Relaxed point defects in BaSr3Sn4O12 (Pm)

Each is one defect in a periodic cell, named by the atoms that it adds and removes. Nearby atoms may have rearranged, and its site needn't be the most stable one. Unless it was free, the lattice is the bulk crystal's, which may come from another functional.

Sn in place of one O atom (Ba4O47Sn17Sr12, charge +4), loosely relaxed in r2SCAN:
80
Lattice="-5.7654 -8.1248 5.7398 5.7654 -8.1248 -5.7398 0.0062 0 11.514" pbc="T T T"
O 5.186 -8.283 -2.884
O 3.055 -8.169 -0.135
Sn 2.85 -10.19 0.008
Ba 0.019 -8.104 -0.009
Sn 2.862 -6.102 -0.003
Sr 0.041 -4.065 -0.036
Ba 0.019 -0.027 -0.009
O 2.587 -4.065 0.1
O 2.144 -12.191 0.373
O -1.028 -13.708 1.306
O -1.028 -10.673 1.308
O 1.553 -6.367 1.572
O 1.579 -9.963 1.682
Sn 0.674 -12.188 1.835
Sr 2.856 -4.065 2.696
O 5.56 -8.149 2.85
O -0.58 -7.972 2.856
Sn -0.041 -6.012 2.862
O 0.405 -4.065 2.852
Sn -0.041 -2.118 2.862
Sn -0.067 -14.544 2.991
Sn -0.069 -9.835 2.993
Sr 2.936 -8.08 2.971
O 4.154 -5.961 4.1
O -1.539 -13.891 4.172
O -1.54 -10.492 4.173
O 4.26 -10.248 4.24
O -1.593 -5.655 4.255
O -1.593 -2.475 4.254
O 1.329 -9.89 4.421
O 1.319 -6.259 4.399
O 1.319 -1.872 4.399
O 2.533 -12.19 5.591
O -2.709 -8.088 5.602
Sr 0.051 -4.065 5.621
Sr -0.049 -12.191 5.735
Sn -2.903 -10.154 5.736
Sn -2.916 -6.066 5.748
Sn 2.882 -6.081 5.725
O 2.705 -4.066 5.692
Sn 2.896 -10.161 5.762
O 3.136 -8.087 5.82
Ba -0.01 -8.035 5.834
Ba -0.01 -0.095 5.833
O -1.334 -14.087 7.008
O -1.334 -10.294 7.008
O -1.336 -5.787 7.077
O -1.336 -2.345 7.076
O 1.598 -9.984 7.309
O -4.212 -9.889 7.312
O -4.185 -6.297 7.421
O 1.677 -6.188 7.359
O 0.164 -12.19 8.395
Sn -0.006 -14.244 8.525
Sr 2.837 -12.19 8.476
Sn -0.005 -10.137 8.525
O -0.206 -8.107 8.591
Sn 0.041 -6.083 8.615
Sr 2.811 -4.066 8.608
Sn 0.041 -2.048 8.615
Sr -2.83 -8.176 8.711
Sr 2.703 -8.197 8.723
Sr -2.399 -4.066 8.772
O 0.204 -4.066 8.75
O -1.611 -10.295 9.841
O -1.505 -6.007 9.982
O 1.301 -14.224 10.139
O 1.301 -10.158 10.141
O 1.392 -6.232 10.128
O -4.436 -6.365 10.16
Sr -0.349 -12.191 10.747
Sn -2.884 -10.175 11.465
Sn -2.87 -6.094 11.502
O -2.63 -8.169 11.56
O -1.354 -5.73 12.831
O -1.353 -2.4 12.831
O -4.168 -6.271 13.048
O -4.089 -10.068 13.099
Sr -3.064 -8.059 14.462
O -4.374 -10.025 15.867

Sn in place of one O atom (Ba4O47Sn17Sr12, charge +6), loosely relaxed in r2SCAN:
80
Lattice="-5.7654 -8.1248 5.7398 5.7654 -8.1248 -5.7398 0.0062 0 11.514" pbc="T T T"
O 5.298 -8.22 -3.052
O 4.176 -5.902 -1.588
O 2.21 -12.191 -0.031
Sn 2.9 -10.196 -0.029
Sn 2.852 -6.104 -0.014
Sr 0.08 -4.066 0.05
O 2.642 -4.066 -0.048
Ba 5.698 -8.177 0.089
O 2.963 -8.198 0.178
O -0.782 -13.52 1.424
Sn 0.825 -12.19 1.436
O -0.781 -10.858 1.423
O 1.517 -6.182 1.513
O 1.749 -10.447 1.939
Sr 2.806 -4.066 2.596
O 5.665 -8.163 2.727
O -0.471 -8.036 2.691
Sr 2.982 -8.046 2.835
Sn -0.05 -6.029 2.827
Sn -0.05 -2.101 2.827
O 0.35 -4.065 3.012
Sn -0.022 -14.505 3.051
Sn -0.021 -9.875 3.051
O -1.581 -10.365 4.156
O 4.181 -10.018 4.187
O 4.17 -6.152 4.172
O -1.586 -5.814 4.198
O -1.585 -2.316 4.198
O 1.308 -6.45 4.289
O 1.223 -14.323 4.561
O 1.229 -10.048 4.558
O 2.715 -4.066 5.375
O 2.687 -12.189 5.563
Sn 2.729 -6.119 5.629
Sr 0.042 -4.066 5.627
Sn -2.912 -10.154 5.724
Ba 5.724 -8.171 5.73
Sn -2.866 -6.061 5.711
Sn 2.901 -10.155 5.778
Ba -0.066 -8.078 5.83
Sr 0.034 -12.189 5.878
O -2.8 -8.06 5.915
O 3.015 -8.067 6.07
O -1.309 -5.737 7.043
O -1.308 -2.394 7.043
O -1.376 -14.084 7.07
O -1.377 -10.297 7.072
O -4.249 -10.075 7.251
O 1.617 -10.145 7.35
O 1.62 -5.91 7.286
O -4.018 -5.809 7.678
O 0.084 -12.191 8.477
Sr 2.849 -12.19 8.507
O -0.102 -8.093 8.468
Sn 0.018 -14.262 8.558
Sn 0.019 -10.12 8.559
Sr -2.783 -8.212 8.573
Sn 0.024 -6.069 8.618
Sn 0.026 -2.063 8.617
Sr 2.718 -8.189 8.669
Sr 2.787 -4.067 8.722
Sr -2.391 -4.065 8.882
O 0.099 -4.066 8.993
O -1.595 -10.104 9.913
O -1.588 -6.238 9.926
O -4.457 -9.805 10.028
O 1.427 -6.319 10.071
O 1.283 -14.344 10.205
O 1.283 -10.037 10.205
Sr -0.651 -12.191 10.683
Sn -3.036 -10.138 11.369
Ba -0.043 -8.087 11.47
Sn -2.865 -6.099 11.518
O -2.754 -8.188 11.809
O -1.34 -5.741 12.812
O -1.34 -2.391 12.813
O -4.145 -10.348 13.025
O -4.148 -6.11 13.091
Sr -3.048 -8.065 14.408
O -4.333 -9.938 15.808

Sn in place of one O atom (Ba4O47Sn17Sr12, charge +3, atomic moments summing to 0.9 μB), loosely relaxed in r2SCAN:
80
Lattice="-5.7654 -8.1248 5.7398 5.7654 -8.1248 -5.7398 0.0062 0 11.514" pbc="T T T"
O 5.18 -8.286 -2.878
O 3.073 -8.162 -0.246
Sn 2.811 -10.185 0.04
Ba 0.03 -8.086 -0.024
Sn 2.879 -6.118 -0.019
Sr 0.077 -4.065 -0.019
Ba 0.031 -0.046 -0.025
O 2.658 -4.066 0.074
O 2.012 -12.19 0.58
O -1.11 -13.705 1.219
O -1.11 -10.676 1.22
O 1.546 -6.312 1.545
O 1.6 -9.639 1.611
Sn 0.36 -12.191 1.954
Sr 2.859 -4.066 2.718
O 5.621 -8.161 2.851
O -0.586 -7.97 2.862
Sn -0.041 -6.014 2.881
O 0.412 -4.065 2.909
Sn -0.041 -2.116 2.881
Sn 0.03 -14.56 2.991
Sn 0.031 -9.821 2.991
Sr 2.953 -8.03 2.99
O 4.186 -5.988 4.083
O -1.509 -13.923 4.173
O -1.509 -10.458 4.173
O 4.252 -10.234 4.249
O -1.585 -5.632 4.304
O -1.585 -2.499 4.304
O 1.421 -9.742 4.434
O 1.362 -6.322 4.367
O -2.693 -8.094 5.493
O 2.664 -4.066 5.475
O 2.494 -12.19 5.564
Sr -0.09 -12.19 5.732
Sn -2.886 -10.138 5.721
Sn 2.91 -6.054 5.73
Sr 0.058 -4.065 5.654
Sn 2.908 -10.15 5.779
Ba -0.022 -8.002 5.836
Sn -2.954 -6.071 5.779
Ba -0.022 -0.129 5.835
O 3.165 -8.06 5.946
O -1.324 -14.135 7.004
O -1.324 -10.246 7.004
O -1.374 -5.779 7.1
O -1.374 -2.353 7.099
O 1.615 -9.994 7.324
O -4.219 -9.944 7.284
O 1.621 -6.074 7.32
O -4.166 -6.617 7.35
O 0.138 -12.191 8.359
Sn 0.008 -14.252 8.517
Sr 2.841 -12.19 8.494
Sn 0.008 -10.129 8.517
O -0.144 -8.096 8.591
Sn 0.014 -6.072 8.619
Sn 0.014 -2.06 8.618
Sr -2.813 -8.226 8.73
Sr 2.711 -8.137 8.686
Sr 2.748 -4.066 8.724
Sr -2.503 -4.066 8.761
O 0.132 -4.066 8.793
O -1.58 -10.269 9.823
O -1.514 -6.022 9.989
O 1.313 -14.155 10.129
O 1.313 -10.226 10.13
O -4.402 -9.933 10.106
O 1.403 -6.165 10.104
O -4.344 -6.513 10.174
Sr -0.294 -12.191 10.73
Sn -2.855 -10.202 11.47
Sn -2.858 -6.106 11.518
O -2.6 -8.195 11.686
O -1.347 -5.698 12.845
O -1.347 -2.433 12.845
O -4.145 -10.182 13.059
O -4.15 -6.262 13.064
Sr -3.054 -8.12 14.425
O -4.362 -10.092 15.843

Sn in place of one O atom (Ba4O47Sn17Sr12, charge +5, atomic moments summing to 0.8 μB), loosely relaxed in r2SCAN:
80
Lattice="-5.7654 -8.1248 5.7398 5.7654 -8.1248 -5.7398 0.0062 0 11.514" pbc="T T T"
O 5.236 -8.256 -2.97
Sn 2.867 -10.216 -0.008
Sn 2.855 -6.109 -0.013
O 2.622 -4.066 -0.002
O 3.004 -8.197 0.067
Sr 0.076 -4.065 0.054
O 2.122 -12.191 0.184
O -0.914 -13.604 1.366
O -0.914 -10.777 1.367
O 1.519 -6.255 1.522
Sn 0.72 -12.19 1.688
O 1.654 -10.204 1.806
O 5.674 -8.167 2.735
Sr 2.85 -4.066 2.651
Sr 2.97 -8.057 2.847
O -0.53 -8 2.772
Sn -0.043 -6.021 2.848
Sn -0.043 -2.11 2.848
Sn -0.051 -14.528 3.029
Sn -0.05 -9.852 3.03
O 0.39 -4.065 2.953
O -1.572 -13.974 4.167
O -1.565 -10.414 4.171
O 4.185 -10.034 4.19
O 4.201 -6.131 4.155
O -1.578 -5.729 4.238
O -1.577 -2.401 4.238
O 1.349 -6.38 4.317
O 1.259 -14.407 4.512
O 1.265 -9.967 4.509
O 2.794 -4.065 5.385
O 2.659 -12.19 5.542
Sr 0.078 -4.066 5.634
Sn -2.909 -10.148 5.727
Ba 5.749 -8.146 5.745
Sn 2.816 -6.088 5.674
Sn -2.899 -6.041 5.732
Sr 0.018 -12.19 5.81
Sn 2.903 -10.147 5.77
O -2.759 -8.06 5.805
Ba -0.041 -8.033 5.821
Ba -0.043 -0.098 5.82
O 3.049 -8.055 6.075
O -1.368 -14.098 7.047
O -1.371 -10.284 7.05
O -1.332 -5.727 7.068
O -1.332 -2.404 7.068
O 1.613 -10.124 7.326
O -4.248 -10.001 7.259
O 1.6 -5.895 7.276
O -4.112 -6.052 7.547
O 0.082 -12.191 8.429
Sn 0.011 -14.259 8.532
Sr 2.844 -12.19 8.482
Sn 0.011 -10.122 8.532
O -0.092 -8.09 8.476
Sr -2.795 -8.2 8.586
Sn 0.023 -6.065 8.619
Sn 0.024 -2.067 8.618
Sr 2.702 -8.202 8.69
Sr 2.783 -4.065 8.718
Sr -2.415 -4.065 8.837
O 0.085 -4.066 9.002
O -1.563 -10.125 9.896
O -1.584 -6.222 9.928
O -4.415 -9.874 10.055
O 1.422 -6.303 10.078
O 1.307 -14.294 10.153
O 1.307 -10.088 10.153
Sr -0.463 -12.191 10.703
Sn -2.949 -10.168 11.413
Ba -0.017 -8.11 11.486
Sn -2.864 -6.108 11.509
O -2.718 -8.2 11.814
O -1.342 -5.734 12.82
O -1.343 -2.398 12.821
O -4.166 -10.362 13.014
O -4.151 -6.131 13.067
Sr -3.063 -8.052 14.429
O -4.339 -9.953 15.814

Sn in place of one Ba atom (Ba3O48Sn17Sr12, charge +2), relaxed in r2SCAN:
80
Lattice="-5.7654 -8.1248 5.7398 5.7654 -8.1248 -5.7398 0.0062 0 11.514" pbc="T T T"
O 5.304 -8.124 -3.285
Sr 2.794 -8.123 -2.711
O 2.44 -12.265 0.041
Sn 2.873 -10.204 0
Ba 0.021 -8.124 0.03
O 3.077 -8.124 -0.026
Ba 5.753 -8.125 0.047
Sn 2.873 -6.044 0.001
O 2.439 -3.984 0.042
O -1.274 -13.778 1.277
O -1.267 -2.462 1.27
O 1.59 -9.97 1.575
O 1.59 -6.278 1.575
O 5.273 -8.124 2.695
Sn -0.023 -14.189 2.837
Sn -0.023 -2.059 2.839
Sn 0.011 -10.171 2.866
Sr -2.87 -8.124 2.891
O -0.329 -8.124 2.864
Sr 2.806 -8.125 2.891
Sn 0.011 -6.078 2.866
O 0.392 -12.191 2.964
O 0.39 -4.058 2.964
O -1.559 -14.025 4.172
O -1.616 -10.438 4.152
O -1.615 -5.811 4.153
O -1.563 -2.222 4.167
O 1.415 -9.867 4.41
O 1.416 -6.382 4.409
Sr -0.016 -12.166 5.646
O -2.569 -8.125 5.582
Sr -0.017 -4.084 5.647
Sn 2.987 -10.172 5.731
Sn -2.905 -10.131 5.716
O 3.867 -8.123 5.689
Sn -2.907 -6.118 5.715
Sn 2.988 -6.075 5.732
O 2.495 -12.198 5.796
Ba 0.011 -8.125 5.811
O 2.492 -4.05 5.794
Sn -5.514 -8.127 6.039
O -1.315 -13.86 7.016
O -1.313 -2.387 7.013
O -1.359 -10.42 7.08
O -1.363 -5.831 7.081
O -4.319 -9.599 7.179
O -4.321 -6.649 7.177
O 1.667 -9.862 7.292
O 1.664 -6.386 7.289
Sr -2.857 -12.178 8.539
Sr -2.856 -4.071 8.537
Sn -0.052 -14.251 8.628
Sn 0.03 -10.182 8.597
O -0.27 -8.125 8.62
Sn 0.03 -6.067 8.597
Sn -0.053 -1.997 8.627
O 0.401 -12.216 8.673
O 0.397 -4.033 8.672
Sr -2.819 -8.124 8.788
O -1.599 -13.809 9.873
O -1.544 -10.374 9.942
O -1.543 -5.875 9.943
O -1.603 -2.434 9.87
O -4.384 -9.895 10.047
O -4.383 -6.352 10.046
O 1.373 -10.008 10.137
O 1.375 -6.239 10.134
O 1.044 -14.767 10.392
O 1.041 -1.485 10.395
Sr -0.054 -12.112 11.343
Sr -0.054 -4.136 11.342
Sn -2.896 -10.171 11.506
O -2.665 -8.124 11.489
Sn -2.895 -6.078 11.506
O -1.315 -10.424 12.823
O -1.315 -5.824 12.824
O -4.156 -9.926 13.158
O -4.158 -6.323 13.156
Sr -2.844 -12.223 14.221
Sr -2.842 -4.026 14.22

Sn in place of one Ba atom (Ba3O48Sn17Sr12, charge +1, atomic moments summing to 0.9 μB), loosely relaxed in r2SCAN:
80
Lattice="-5.7654 -8.1248 5.7398 5.7654 -8.1248 -5.7398 0.0062 0 11.514" pbc="T T T"
O 5.345 -8.124 -3.097
Sr 2.816 -8.124 -2.757
O 3.102 -8.124 -0.078
Sn 2.878 -10.192 0
Ba 0.018 -8.123 0.03
Ba 5.762 -8.121 0.046
Sn 2.878 -6.056 0
O 2.456 -12.234 0.072
O 2.457 -4.014 0.073
O 1.601 -9.926 1.581
O 1.602 -6.323 1.581
O 5.326 -8.124 2.732
Sn -0.02 -14.197 2.835
Sn -0.02 -2.052 2.833
O 0.388 -12.194 2.906
Sn 0.006 -10.172 2.855
Sr -2.901 -8.125 2.923
O -0.357 -8.124 2.865
Sn 0.006 -6.077 2.855
O 0.387 -4.054 2.906
Sr 2.832 -8.124 2.957
O -1.549 -13.965 4.185
O -1.596 -10.456 4.155
O -1.597 -5.793 4.154
O -1.547 -2.283 4.186
O 1.371 -9.921 4.401
O 1.37 -6.327 4.402
Sr -0.009 -12.175 5.63
O -2.578 -8.124 5.618
Sr -0.008 -4.076 5.63
Sn -2.887 -10.155 5.716
Sn 2.943 -10.16 5.737
O 3.458 -8.124 5.687
Sn -2.887 -6.093 5.717
Sn 2.942 -6.089 5.737
O 2.505 -12.191 5.802
Ba 0.018 -8.123 5.801
O 2.506 -4.057 5.802
Sn -5.467 -8.125 5.993
O -1.31 -13.884 7.027
O -1.309 -2.364 7.026
O -1.347 -10.437 7.072
O -1.347 -5.811 7.072
O -4.282 -9.672 7.199
O -4.283 -6.576 7.199
O 1.621 -9.886 7.31
O 1.622 -6.362 7.311
Sr -2.858 -12.197 8.544
Sr 2.911 -12.152 8.488
Sr -2.857 -4.052 8.545
Sr 2.91 -4.095 8.488
Sn -0.028 -14.236 8.624
Sn 0.019 -10.184 8.605
O -0.304 -8.124 8.624
Sn 0.018 -6.064 8.605
Sn -0.028 -2.013 8.625
O 0.389 -12.21 8.671
O 0.389 -4.038 8.671
Sr -2.85 -8.123 8.766
O -1.589 -13.86 9.89
O -1.545 -10.402 9.938
O -1.546 -5.846 9.938
O -1.589 -2.389 9.89
O 1.369 -10.002 10.141
O -4.384 -9.93 10.064
O -4.384 -6.319 10.064
O 1.369 -6.246 10.141
Sr -0.049 -12.163 11.354
Sr -0.049 -4.085 11.355
Sn -2.886 -10.174 11.497
O -2.655 -8.124 11.45
Sn -2.886 -6.074 11.497
O -1.306 -13.831 12.808
O -1.303 -10.438 12.805
O -1.304 -5.811 12.806
O -1.306 -2.417 12.808
O -4.154 -9.924 13.118
O -4.152 -6.324 13.119
O -4.574 -9.72 16.026
O -4.575 -6.528 16.027

Sn in place of one Sr atom (Ba4O48Sn17Sr11, charge +2), loosely relaxed in r2SCAN:
80
Lattice="-5.7654 -8.1248 5.7398 5.7654 -8.1248 -5.7398 0.0062 0 11.514" pbc="T T T"
O 5.338 -8.115 -2.908
O 3.157 -8.06 -0.068
O 2.529 -12.188 0.01
Sn 2.874 -10.157 -0.016
Ba 0.001 -8.11 0.016
Sn 2.865 -6.042 0.01
Ba 0 -0.016 0.015
O 2.437 -4.063 0.149
O -1.322 -13.867 1.327
O -1.322 -10.51 1.326
O 1.587 -9.967 1.567
O 1.625 -6.35 1.606
Sn 0.01 -14.215 2.836
Sn 0.01 -10.161 2.836
O -0.428 -8.136 2.832
Sn -0.035 -6.078 2.832
Sn -0.035 -2.049 2.832
O 5.362 -8.107 2.85
O 0.286 -4.063 2.868
Sr 2.795 -4.063 2.872
Sr 2.816 -8.148 3.007
O 0.421 -12.188 3.245
O -1.559 -5.857 4.186
O -1.559 -2.269 4.185
O -1.447 -13.678 4.292
O -1.447 -10.698 4.292
O 1.335 -9.835 4.36
O 1.344 -6.232 4.365
O 1.344 -1.894 4.365
Sn -0.249 -12.187 5.397
Sr -0.03 -4.063 5.623
O -2.609 -8.191 5.672
O 3.129 -8.112 5.691
Sn -2.892 -6.094 5.724
Sn 2.884 -6.075 5.737
O 1.885 -12.188 5.801
Sn -2.9 -10.21 5.75
Sn 2.789 -10.176 5.757
Ba 0.023 -8.065 5.797
O 2.538 -4.063 5.765
Ba 0.023 -0.063 5.798
O -1.074 -13.651 6.837
O -1.074 -10.725 6.838
O -1.344 -5.822 7.054
O -1.344 -2.305 7.054
O -4.141 -9.902 7.345
O -4.179 -6.284 7.307
O 1.589 -6.289 7.331
O 1.628 -9.825 7.379
Sr -2.829 -4.063 8.449
Sr 2.789 -4.063 8.46
Sn 0.035 -14.165 8.587
Sn 0.035 -10.211 8.587
O -0.403 -8.144 8.59
Sn -0.032 -6.082 8.609
O 0.273 -4.063 8.632
Sn -0.032 -2.044 8.608
Sr -2.949 -8.103 8.747
Sr 2.805 -8.127 8.716
O 0.438 -12.188 8.824
O -1.571 -13.962 9.869
O -1.571 -10.413 9.869
O -1.606 -5.764 9.977
O -1.606 -2.362 9.977
O -4.429 -6.416 10.099
O 1.383 -6.24 10.112
O 1.356 -9.916 10.155
Sr -0.011 -12.188 11.326
O -2.636 -8.139 11.43
Sr -0.034 -4.063 11.362
Sn -2.881 -10.176 11.477
Sn -2.976 -6.075 11.497
O -1.381 -5.725 12.778
O -1.381 -2.402 12.777
O -4.176 -9.962 13.071
O -4.138 -6.426 13.119
Sr -2.851 -4.063 14.356
Sr -2.961 -8.124 14.456
O -4.382 -10.011 15.852
O -4.41 -6.335 15.894

Sn in place of one Sr atom (Ba4O48Sn17Sr11, charge +1, atomic moments summing to 0.9 μB), loosely relaxed in r2SCAN:
80
Lattice="-5.7654 -8.1248 5.7398 5.7654 -8.1248 -5.7398 0.0062 0 11.514" pbc="T T T"
Ba 5.756 -8.135 -5.724
O 5.343 -8.117 -2.884
O 3.132 -8.089 -0.102
Sn 2.869 -10.168 -0.016
Ba -0.009 -8.112 0.016
Sn 2.853 -6.057 0.009
O 2.503 -12.188 0.066
O 2.442 -4.063 0.132
O 1.583 -9.919 1.564
O 1.605 -6.372 1.603
Sn 0.005 -14.212 2.842
Sn 0.005 -10.164 2.843
Sn -0.029 -6.075 2.841
Sr 2.835 -4.063 2.833
Sn -0.029 -2.051 2.842
O -0.422 -8.134 2.856
O 5.385 -8.114 2.862
O 0.319 -4.063 2.87
Sr 2.834 -8.145 3.005
O 0.388 -12.188 3.09
O -1.571 -5.821 4.177
O -1.572 -2.305 4.177
O -1.479 -13.758 4.273
O -1.48 -10.618 4.273
O 1.362 -9.875 4.349
O 1.331 -6.253 4.384
O 1.332 -1.873 4.384
Sn -0.232 -12.187 5.409
O -2.634 -8.161 5.638
Sr -0.035 -4.062 5.613
Sn -2.912 -10.194 5.749
O 3.121 -8.119 5.687
Sn -2.897 -6.082 5.724
Sn 2.876 -6.076 5.745
O 2.258 -12.188 5.78
Sn 2.83 -10.179 5.75
Ba 0.012 -8.112 5.794
O 2.519 -4.063 5.798
Ba 0.014 -0.018 5.793
O -1.227 -13.783 6.955
O -1.228 -10.594 6.955
O -1.333 -5.826 7.043
O -1.333 -2.301 7.043
O -4.161 -9.879 7.342
O -4.182 -6.332 7.304
O 1.596 -6.32 7.338
O 1.615 -9.87 7.363
Sr -2.855 -4.063 8.491
Sr 2.824 -4.063 8.491
Sn 0.009 -14.177 8.592
Sr 2.883 -12.188 8.557
Sn 0.009 -10.199 8.591
O -0.38 -8.137 8.602
Sn -0.021 -6.081 8.601
O 0.301 -4.063 8.615
Sn -0.021 -2.046 8.6
Sr -2.932 -8.106 8.744
Sr 2.808 -8.146 8.717
O 0.382 -12.188 8.776
O -1.577 -13.962 9.905
O -1.576 -10.413 9.905
O -1.57 -5.79 9.957
O -1.569 -2.337 9.958
O -4.403 -6.376 10.088
O 1.37 -6.249 10.12
O 1.344 -9.946 10.15
Sr -0.022 -12.19 11.331
O -2.644 -8.133 11.427
Sr -0.029 -4.064 11.36
Sn -2.89 -10.175 11.485
Sn -2.935 -6.073 11.49
O -1.319 -13.889 12.83
O -1.318 -10.487 12.829
O -1.344 -5.764 12.785
O -1.344 -2.363 12.785
O -4.169 -9.931 13.078
O -4.151 -6.381 13.103
Sr -2.958 -8.105 14.456
O -4.396 -10.003 15.861
O -4.421 -6.305 15.89
